Relaxed surfaces of ZrCu2P2 (P-3m1)

Miller indices refer to the conventional cell with roughly a = 3.8 Å, c = 6.2 Å. A slab's termination, or an adsorbate's site, needn't be the most stable one. Unless it was free, the lattice is the bulk crystal's, which may come from another functional.

A (0001) slab with CO added as an adsorbate (CCu12OP12Zr6), relaxed in RPBE with the first 15 atoms held:
32
Lattice="0 6.6655 0 -5.7725 3.3328 0 0 0 25.7058" pbc="T T F"
Cu -3.848 2.222 6.579
Cu 0 2.222 6.579
Cu -1.924 5.555 6.579
P -1.924 1.111 6.866
P -3.848 4.444 6.866
P 0 4.444 6.866
Zr 0 0 8.5
Zr -1.924 3.333 8.5
Zr -3.848 6.666 8.5
P -3.848 2.222 10.038
P 0 2.222 10.038
P -1.924 5.555 10.038
Cu -1.924 1.111 10.733
Cu -3.848 4.444 10.733
Cu 0 4.444 10.733
Cu -0.004 2.223 12.477
Cu -1.921 5.556 12.477
Cu -3.849 8.882 12.477
P -3.849 4.443 13.168
P -0.001 4.443 13.169
P -1.925 7.776 13.169
Zr -5.74 3.351 14.721
Zr -1.959 3.351 14.721
Zr -3.849 6.625 14.721
P -3.849 2.232 16.322
P -5.763 5.548 16.322
P -1.936 5.547 16.323
Cu -0.001 4.443 16.605
Cu -1.925 7.775 16.605
Cu -3.85 4.442 17.081
C -3.859 4.433 18.963
O -3.87 4.423 20.111
